Relaxed structures from a DFT study of these cases:
- interstitial O in RuSi (Pm-3m)
- a neutral Ru vacancy in RuSi (Pm-3m)
- O trapped at a vacancy of Ru in RuSi (Pm-3m)
- a neutral Si vacancy in RuSi (Pm-3m)
- O trapped at a vacancy of Si in RuSi (Pm-3m)
- O migration by the interstitial mechanism in RuSi (Pm-3m)

They can include metastable forms, forms that only their symmetry keeps from distorting, and reference structures, such as a clean host or a free molecule. Many lattices were held, and may come from another functional. Learned potentials proposed many of the starting structures, and made any amorphous part.

A supercell (1 O, 54 Ru and 54 Si atoms), relaxed in r2SCAN:
109
Lattice="8.7551 0 8.7551 0 8.7551 8.7551 0 -8.7551 8.7551" pbc="T T T"
Ru 0.005 -2.9 2.914
Si 1.459 -1.446 4.376
Si 1.459 1.525 4.383
Ru 0.001 -2.918 5.833
Ru -0.001 0.001 5.836
Ru 2.919 0.001 5.838
Ru 0 5.834 5.837
Ru 2.926 2.918 5.922
Si 1.458 -4.429 7.282
Si 1.459 -1.466 7.292
Si 4.377 -1.448 7.294
Si 1.459 1.469 7.305
Si 4.364 1.458 7.311
Si 1.459 4.367 7.305
Ru 2.926 -2.942 8.745
Ru 0.004 -0.016 8.757
Ru 2.912 -0.017 8.758
Ru 5.831 0.001 8.756
Ru 0.021 2.918 8.775
Ru 2.894 2.918 8.778
Ru 5.755 2.918 8.753
Ru 0.004 5.852 8.757
Si 1.454 -7.542 10.198
Si 4.392 -4.435 10.213
Si 1.455 -4.133 10.199
Si 4.378 -1.472 10.215
Si 7.293 -1.45 10.215
Si 1.459 -1.44 10.215
Si 1.458 1.463 10.213
Si 4.361 1.469 10.215
Si 7.278 1.51 10.212
Si 1.458 4.372 10.213
Si 4.36 4.367 10.215
Si 1.459 7.276 10.215
O 1.489 -5.837 10.319
Ru 0.029 2.918 11.648
Ru 2.888 2.918 11.646
Ru 2.925 -8.726 11.679
Ru 2.926 -2.948 11.679
Ru 5.843 -2.921 11.674
Ru 0.005 -0.019 11.669
Ru 2.912 -0.02 11.669
Ru 5.829 0 11.673
Ru 8.746 0.027 11.679
Ru 5.733 2.918 11.682
Ru 5.829 5.835 11.673
Ru 2.912 5.856 11.669
Ru 3.154 -5.837 11.871
Ru 8.519 2.918 11.852
Si 1.459 -4.445 13.138
Si 7.315 -4.376 13.119
Si 1.459 -1.473 13.131
Si 4.378 -1.451 13.133
Si 7.295 -1.47 13.133
Si 1.459 1.467 13.117
Si 4.358 1.456 13.117
Si 1.459 4.369 13.117
Si 4.358 4.379 13.117
Si 4.377 7.286 13.133
Si 4.429 -7.31 13.18
Si 4.429 -4.365 13.18
Si 7.248 1.447 13.174
Si 7.247 4.389 13.175
Ru 2.921 2.918 14.503
Ru 5.843 -5.837 14.598
Ru 2.919 -2.92 14.592
Ru 5.838 -2.916 14.594
Ru 0 -0.001 14.588
Ru 2.917 -0.001 14.588
Ru 5.835 -0.003 14.592
Ru 5.833 2.918 14.593
Ru 2.918 5.837 14.588
Ru 5.835 5.839 14.592
Ru 5.838 8.752 14.593
Ru 8.749 2.918 14.668
Si 7.26 -7.304 16.015
Si 7.26 -4.37 16.016
Si 1.459 -1.454 16.047
Si 4.377 -1.472 16.049
Si 7.295 -1.445 16.049
Si 1.458 1.51 16.037
Si 4.415 1.451 16.012
Si 4.415 4.385 16.012
Si 7.295 7.281 16.049
Si 4.364 -4.377 16.067
Si 7.309 1.458 16.064
Si 7.309 4.377 16.064
Ru 8.575 -5.838 17.32
Ru 3.093 2.917 17.305
Ru 8.745 -8.736 17.5
Ru 2.913 -2.902 17.513
Ru 5.831 -2.92 17.511
Ru 8.745 -2.939 17.5
Ru 2.926 0.022 17.5
Ru 5.84 0.003 17.511
Ru 5.914 2.918 17.506
Ru 5.84 5.833 17.511
Si 7.278 -4.429 18.967
Si 7.293 -1.469 18.97
Si 4.378 -1.447 18.97
Si 4.392 1.516 18.968
Si 7.31 1.47 18.97
Si 7.311 4.366 18.97
Ru 8.746 -2.946 20.434
Ru 5.842 0.001 20.429
Ru 5.941 2.918 20.44
Si 7.295 -1.45 21.888
Si 7.315 1.457 21.874
Ru 8.753 2.918 23.265

A supercell (1 O, 54 Ru and 54 Si atoms), relaxed in r2SCAN:
109
Lattice="8.7551 0 8.7551 0 8.7551 8.7551 0 -8.7551 8.7551" pbc="T T T"
Si 1.447 -1.516 4.383
Si 1.351 1.46 4.501
Ru 0 -2.924 5.838
Ru 2.908 -0.004 5.792
Si 1.461 -4.38 7.308
Si 1.461 -1.456 7.284
Si 4.376 -1.455 7.29
Si 1.466 1.459 7.29
Si 4.364 1.46 7.273
Si 1.461 4.375 7.284
Ru 2.918 -2.901 8.747
Ru 2.913 0.008 8.731
Ru 5.83 0.002 8.75
Ru 2.913 2.911 8.731
Ru 5.83 2.916 8.75
Ru 2.918 5.82 8.747
Ru 2.908 -5.832 8.8
Ru 0 -2.912 8.755
Ru 5.837 -2.911 8.752
Ru 8.74 -0.009 8.755
Ru 0 5.831 8.755
Si 1.351 -7.296 10.091
Si 1.448 -4.32 10.209
Si 4.413 -4.304 10.204
Si 7.288 -1.464 10.209
Si 1.465 -1.431 10.223
Si 4.373 -1.425 10.211
Si 1.455 1.46 10.214
Si 4.366 1.46 10.213
Si 7.281 1.46 10.243
Si 4.373 4.344 10.211
Si 1.464 4.351 10.223
Si 1.447 7.239 10.209
O 2.116 -7.298 11.673
Ru 2.991 -5.472 11.673
Ru 0.007 -2.873 11.674
Ru 5.858 -2.895 11.674
Ru 2.946 -2.758 11.674
Ru 8.673 -0.082 11.674
Ru 5.8 0.011 11.674
Ru 2.9 0.051 11.674
Ru 2.9 2.869 11.673
Ru 5.8 2.909 11.674
Ru 2.946 5.677 11.674
Ru 0.007 5.793 11.674
Ru 5.858 5.814 11.674
Ru 2.995 8.392 11.675
Si 4.424 -7.296 13.143
Si 7.3 -4.385 13.125
Si 1.446 -4.319 13.139
Si 4.413 -4.304 13.143
Si 7.288 -1.464 13.138
Si 1.465 -1.431 13.124
Si 4.373 -1.425 13.136
Si 1.455 1.46 13.133
Si 4.366 1.46 13.134
Si 7.281 1.46 13.104
Si 4.373 4.344 13.136
Si 1.464 4.351 13.124
Si 7.288 4.383 13.138
Si 4.413 7.223 13.143
Ru 2.908 -5.832 14.547
Ru 5.832 -5.83 14.59
Ru 8.753 -5.839 14.599
Ru 0 -2.912 14.593
Ru 2.918 -2.901 14.6
Ru 5.837 -2.911 14.595
Ru 2.913 0.008 14.617
Ru 5.83 0.003 14.597
Ru 8.74 -0.009 14.592
Ru 2.913 2.911 14.616
Ru 5.83 2.916 14.597
Ru 8.74 2.928 14.593
Ru 2.918 5.82 14.6
Ru 5.838 5.83 14.595
Ru 5.833 8.749 14.59
Si 7.288 -7.296 16.046
Si 4.376 -4.381 16.045
Si 7.292 -4.375 16.043
Si 7.292 7.294 16.043
Si 1.461 -1.456 16.063
Si 4.376 -1.455 16.057
Si 7.292 -1.461 16.059
Si 1.466 1.459 16.057
Si 4.364 1.46 16.074
Si 7.288 1.46 16.056
Si 4.376 4.374 16.057
Si 7.292 4.38 16.059
Ru 8.74 -5.827 17.51
Ru 5.838 -2.925 17.507
Ru 5.833 -0.006 17.512
Ru 8.753 0.003 17.503
Ru 5.832 2.925 17.512
Ru 8.753 2.916 17.504
Ru 2.908 -0.004 17.556
Si 7.288 -4.372 18.964
Si 4.413 -1.532 18.959
Si 7.3 -1.451 18.977
Si 4.423 1.46 18.959
Si 7.296 1.46 18.981
Si 7.3 4.37 18.977
Ru 8.674 -5.753 20.428
Ru 5.85 -0.001 20.429
Ru 8.753 0.016 20.429
Ru 5.848 2.92 20.429
Ru 8.752 2.903 20.429
Si 7.3 -1.451 21.881
Si 7.296 1.46 21.877
Ru 8.753 0.003 23.354

A supercell (1 O, 53 Ru and 54 Si atoms), relaxed in r2SCAN:
108
Lattice="8.7551 0 8.7551 0 8.7551 8.7551 0 -8.7551 8.7551" pbc="T T T"
Si 1.46 -1.447 4.381
Si 1.46 1.447 4.381
Ru 0 -2.918 5.835
Ru 2.916 -2.915 5.842
Ru 2.927 0 5.838
Ru 0 2.918 5.835
Ru 2.916 2.915 5.842
Ru 0.009 0 5.921
Si 1.459 -4.374 7.298
Si 1.466 -1.456 7.305
Si 4.392 -1.465 7.291
Si 1.466 1.456 7.305
Si 4.392 1.464 7.292
Si 1.459 4.374 7.298
Ru 2.946 0 8.749
Ru 2.915 -2.927 8.758
Ru 5.831 -2.919 8.759
Ru 0.042 0 8.801
Ru 5.86 0 8.766
Ru 2.915 2.926 8.758
Ru 5.831 2.918 8.759
Si 1.347 -7.316 10.195
Si 1.461 -4.38 10.214
Si 4.374 -4.384 10.205
Si 1.464 -1.461 10.218
Si 4.381 -1.464 10.222
Si 7.331 -1.404 10.172
Si 7.331 1.404 10.172
Si 1.464 1.461 10.219
Si 4.381 1.464 10.222
Si 1.461 4.38 10.214
Si 4.374 4.383 10.205
Si 1.347 7.316 10.195
Ru 2.915 -5.841 11.676
Ru 0 -2.922 11.67
Ru 2.918 -2.922 11.673
Ru 5.838 -2.917 11.674
Ru 8.752 -2.913 11.67
Ru 2.903 0 11.661
Ru 5.804 0 11.681
Ru 0 2.922 11.671
Ru 2.918 2.922 11.673
Ru 5.838 2.917 11.674
Ru 8.752 2.913 11.67
Ru 2.915 5.841 11.676
Ru 8.678 0 11.824
Si 4.38 -7.302 13.135
Si 1.449 -4.385 13.128
Si 4.384 -4.397 13.127
Si 7.29 -4.377 13.129
Si 1.462 -1.462 13.128
Si 4.374 -1.454 13.128
Si 1.462 1.462 13.128
Si 4.374 1.454 13.128
Si 1.449 4.385 13.128
Si 4.384 4.397 13.127
Si 7.29 4.376 13.129
Si 4.38 7.302 13.135
Si 7.276 -1.476 13.151
Si 7.276 1.476 13.151
Ru 5.84 -5.838 14.595
Ru 8.751 -5.827 14.578
Ru 2.925 -2.925 14.587
Ru 5.836 -2.916 14.596
Ru 0.006 0 14.614
Ru 2.915 0 14.57
Ru 5.843 0 14.591
Ru 2.925 2.925 14.587
Ru 5.836 2.915 14.596
Ru 5.84 5.838 14.595
Ru 8.751 5.827 14.577
Si 7.284 -4.379 16.042
Si 1.441 -1.504 15.995
Si 4.394 -1.459 16.041
Si 1.441 1.503 15.995
Si 4.394 1.459 16.041
Si 7.284 4.379 16.042
Si 4.376 -4.382 16.058
Si 7.306 -1.46 16.062
Si 7.306 1.459 16.062
Si 4.376 4.382 16.058
Si 7.407 -7.396 16.161
Si 7.407 7.396 16.161
Ru 8.734 -5.81 17.496
Ru 2.902 -2.891 17.516
Ru 5.833 -2.919 17.512
Ru 8.754 -2.904 17.508
Ru 3.089 0 17.455
Ru 5.91 0 17.506
Ru 2.902 2.891 17.516
Ru 5.834 2.919 17.512
Ru 8.754 2.903 17.508
Ru 8.734 5.81 17.496
O 1.018 0 17.997
Si 7.292 -4.381 18.97
Si 4.374 -1.459 18.972
Si 7.303 -1.454 18.973
Si 4.374 1.458 18.972
Si 7.303 1.454 18.973
Si 7.292 4.38 18.97
Ru 5.839 -2.913 20.425
Ru 2.919 0 20.422
Ru 5.84 0 20.435
Ru 5.839 2.913 20.425
Ru 8.749 0 20.454
Si 7.291 -1.463 21.9
Si 7.291 1.462 21.9
Ru 5.85 0 23.357

A supercell (1 O, 54 Ru and 53 Si atoms), relaxed in r2SCAN:
108
Lattice="8.7551 0 8.7551 0 8.7551 8.7551 0 -8.7551 8.7551" pbc="T T T"
Ru 0.026 -0.044 2.753
Si 1.477 -1.381 4.378
Ru 2.947 -0.031 5.872
Ru 0.026 -0.044 6.003
Ru 0.026 2.962 6.004
Si 1.457 -4.377 7.286
Si 1.456 -1.462 7.308
Si 4.36 -1.442 7.272
Si 1.537 1.459 7.276
Si 4.375 1.459 7.283
Si 1.456 4.381 7.308
Ru 0.004 -2.919 8.755
Ru 2.918 -2.918 8.755
Ru 2.915 0.002 8.779
Ru 5.831 -0.001 8.75
Ru 2.915 2.916 8.779
Ru 5.831 2.919 8.75
Ru 0.004 5.836 8.755
Ru 2.918 5.837 8.755
Si 1.537 -7.296 10.235
Si 1.456 -4.375 10.202
Si 4.36 -4.395 10.239
Si 1.457 -1.46 10.224
Si 4.367 -1.479 10.205
Si 7.318 -1.463 10.201
Si 1.451 1.459 10.222
Si 4.374 1.459 10.21
Si 7.284 1.459 10.164
Si 1.457 4.378 10.224
Si 4.367 4.397 10.205
Si 1.456 7.293 10.202
Ru 0.026 -5.793 11.507
Ru 2.947 -5.806 11.638
Ru 2.909 -2.907 11.677
Ru 5.835 -2.915 11.674
Ru 0.011 0.004 11.694
Ru 2.931 0.001 11.68
Ru 5.85 -0.009 11.66
Ru 0.011 2.914 11.694
Ru 2.932 2.917 11.68
Ru 5.85 2.927 11.66
Ru 2.909 5.825 11.677
Ru 5.835 5.834 11.674
Si 4.28 -7.296 13.133
Si 1.477 -4.456 13.133
Si 4.373 -4.39 13.133
Si 7.305 -4.377 13.133
Si 1.453 -1.469 13.133
Si 4.375 -1.468 13.133
Si 7.322 -1.463 13.133
Si 1.46 1.459 13.133
Si 4.323 1.459 13.133
Si 6.981 1.459 13.133
O 8.64 1.46 13.133
Si 1.453 4.387 13.133
Si 4.375 4.386 13.133
Si 7.322 4.38 13.133
Si 4.373 7.308 13.133
Ru 2.947 -5.806 14.627
Ru 5.851 -5.84 14.585
Ru 2.908 -2.907 14.588
Ru 5.835 -2.916 14.591
Ru 8.753 -2.932 14.59
Ru 0.011 0.004 14.571
Ru 2.932 0.001 14.586
Ru 5.85 -0.009 14.606
Ru 0.011 2.914 14.571
Ru 2.932 2.917 14.586
Ru 5.85 2.928 14.606
Ru 2.909 5.825 14.589
Ru 5.835 5.834 14.591
Si 7.307 -7.296 16.035
Si 4.36 -4.395 16.027
Si 7.292 -4.379 16.04
Si 1.458 -1.46 16.041
Si 1.451 1.459 16.043
Si 7.292 7.297 16.041
Si 4.367 -1.479 16.061
Si 7.318 -1.463 16.064
Si 4.374 1.459 16.056
Si 7.285 1.46 16.102
Si 4.367 4.397 16.061
Si 7.318 4.381 16.065
Ru 8.753 -5.83 17.445
Ru 5.838 -2.918 17.51
Ru 2.915 0.002 17.486
Ru 5.831 -0.001 17.515
Ru 2.915 2.916 17.486
Ru 5.831 2.919 17.515
Ru 5.838 5.837 17.51
Ru 8.753 -0.007 17.576
Ru 8.753 2.925 17.576
Si 7.318 -4.374 18.956
Si 7.292 -1.458 18.98
Si 4.36 -1.442 18.994
Si 4.375 1.459 18.983
Si 7.307 1.459 18.985
Si 7.292 4.376 18.98
Ru 8.753 -2.905 20.431
Ru 2.947 -0.031 20.393
Ru 5.851 0.003 20.435
Ru 5.851 2.915 20.435
Ru 8.753 5.823 20.431
Si 7.305 -1.46 21.888
Si 7.289 1.459 21.888
Ru 8.753 -2.905 23.345
Ru 5.851 0.003 23.34
Ru 8.753 -0.007 26.2
